Relaxed point defects in PdAgO2 (Pmmm)

Each is one defect in a periodic cell, named by the atoms that it adds and removes. Nearby atoms may have rearranged, and its site needn't be the most stable one. Unless it was free, the lattice is the bulk crystal's, which may come from another functional.

One O vacancy (Ag16O31Pd16), relaxed in r2SCAN:
63
Lattice="5.9963 -6.7096 -5.4186 5.9963 6.7096 -5.4186 5.9963 6.7096 5.4186" pbc="T T T"
O 10.487 0 -9.461
Ag 10.496 1.687 -8.117
O 7.495 -3.37 -6.757
O 10.476 0 -6.752
O 13.492 3.324 -6.762
O 7.495 3.37 -6.757
O 10.496 3.365 -6.758
O 7.495 0 -6.729
Pd 5.997 0 -5.397
Pd 8.994 0 -5.397
Pd 8.998 3.372 -5.423
Pd 12.002 3.361 -5.43
Pd 14.981 3.361 -5.43
Pd 11.977 6.71 -5.407
Pd 15.007 6.71 -5.407
Pd 6.075 6.71 -5.29
Pd 8.915 6.71 -5.29
O 7.495 -3.385 -4.09
O 10.519 0 -4.082
O 7.495 3.385 -4.09
O 10.499 3.353 -4.088
O 13.492 3.358 -4.09
O 13.492 6.71 -4.084
O 7.495 0 -4.046
O 10.5 6.71 -4.043
Ag 7.495 5.23 -2.983
Ag 7.495 8.19 -2.983
Ag 4.492 -1.668 -2.705
Ag 7.495 -1.713 -2.689
Ag 10.498 -1.668 -2.705
Ag 4.492 1.668 -2.705
Ag 7.495 1.713 -2.689
Ag 10.498 1.668 -2.705
Ag 4.5 5.023 -2.699
Ag 10.491 5.023 -2.699
Ag 13.492 5.031 -2.704
Ag 10.491 8.397 -2.699
Ag 13.492 8.389 -2.704
O 7.495 6.71 -1.403
O 4.472 0 -1.309
O 7.495 0 -1.326
O 10.519 0 -1.309
O 4.5 3.345 -1.339
O 10.491 3.345 -1.339
O 7.495 3.385 -1.343
O 10.511 6.71 -1.333
O 10.491 10.074 -1.339
O 1.499 0 -1.193
Pd 3.002 3.338 -0.005
Pd 6.006 3.349 -0.011
Pd 8.985 3.349 -0.011
Pd 11.989 3.338 -0.005
Pd 5.995 6.71 -0.034
Pd 8.995 6.71 -0.034
Pd 11.989 10.081 -0.005
O 4.503 3.356 1.33
O 7.495 3.352 1.328
O 10.488 3.356 1.33
O 7.495 6.71 1.303
O 10.468 6.71 1.336
O 10.488 10.063 1.33
Ag 7.495 5.057 2.717
Ag 7.495 8.362 2.717
